Relaxed surfaces of Ba2SnB6S6O6 (R-3)

Miller indices refer to the conventional cell with roughly a = 8.1 Å, c = 23.1 Å. A slab's termination, or an adsorbate's site, needn't be the most stable one. Unless it was free, the lattice is the bulk crystal's, which may come from another functional.

A (01-15) slab (30 B, 10 Ba, 30 O, 30 S and 5 Sn atoms), relaxed in r2SCAN with the first 41 atoms held:
105
Lattice="8.2532 0 0 4.1266 13.9562 0 0 0 34.1029" pbc="T T F"
Ba 4.127 10.881 13.386
O 7.403 1.306 13.491
B 0.516 1.126 13.614
O 6.892 8.466 13.625
B 9.635 8.12 13.823
S 3.169 7.935 13.925
B 7.388 7.357 14.289
O 8.764 7.209 14.392
S 5.353 13.676 14.483
S 6.311 6.122 15.032
S 10.196 12.26 15.347
S 2.9 4.705 15.896
O 7.743 11.173 15.987
B 9.119 11.024 16.091
S 5.085 10.447 16.454
B 6.872 10.261 16.556
B 3.61 3.299 16.765
O 9.614 9.916 16.754
O 4.977 3.12 16.888
Ba 4.127 7.501 16.994
Ba 8.253 4.78 17.109
Sn 4.127 13.118 17.051
O 7.403 9.161 17.215
O 2.766 2.365 17.349
B 8.769 8.982 17.337
B 5.508 2.019 17.547
S 7.295 1.834 17.649
B 3.261 1.256 18.012
O 4.637 1.108 18.116
S 9.48 7.575 18.207
S 2.184 0.021 18.755
S 6.069 6.159 19.071
S 11.153 12.561 19.62
O 3.616 5.072 19.711
B 4.992 4.924 19.814
S 9.211 4.346 20.178
B 2.745 4.16 20.28
O 5.487 3.815 20.478
B 3.61 11.154 20.489
O 4.977 10.975 20.612
Ba 8.253 1.4 20.717
S 7.117 3.085 8.445
S 5.285 10.979 8.817
O 2.956 9.554 9.179
B 4.343 9.547 9.316
B 7.721 1.683 9.397
S 8.623 8.477 9.373
O 0.825 1.438 9.522
B 10.43 8.47 9.474
Sn 7.8 11.111 9.555
Ba 4.349 2.683 9.768
O 4.916 8.391 9.845
O 2.805 7.276 9.86
O 6.826 0.814 10.028
Ba 8.038 5.577 10.032
B 4.174 7.262 10.066
S 3.057 -0.001 10.329
B 1.301 0.369 10.272
S 5.018 5.746 10.616
B 11.408 13.653 10.758
O 4.523 13.562 10.971
S 10.351 12.381 11.416
S 2.047 4.271 11.561
S 7.029 10.791 12.145
O 7.779 3.333 12.273
B 9.16 3.139 12.361
S 5.112 2.636 12.795
B 6.895 2.423 12.856
B 7.743 9.38 13.012
O 1.375 2.054 13.057
O 9.105 9.203 13.14
Sn 4.112 5.27 13.313
Ba 8.244 13.603 13.306
Sn 8.268 7.011 20.79
Ba 8.262 12.633 20.796
O 3.275 3.078 20.963
O 11.005 10.227 21.046
B 4.637 2.901 21.09
B 5.485 9.858 21.247
S 7.268 9.644 21.308
B 3.22 9.142 21.742
O 4.6 8.948 21.83
S 5.351 1.489 21.958
S 10.333 8.009 22.542
S 6.155 13.855 22.687
O 11.983 12.675 23.132
B 5.099 12.583 23.345
S 7.362 6.534 23.487
B 11.079 11.911 23.831
S 9.323 12.282 23.774
B 8.206 5.019 24.037
Ba 4.342 6.704 24.071
O 5.554 11.467 24.075
O 9.575 5.004 24.243
O 7.463 3.89 24.258
Ba 8.031 9.597 24.335
Sn 4.58 1.17 24.548
B 1.95 3.81 24.629
O 3.301 10.843 24.581
S 3.756 3.804 24.73
B 4.658 10.598 24.706
B 8.037 2.734 24.787
O 1.17 2.727 24.924
S 7.095 1.302 25.286
S 5.263 9.196 25.658
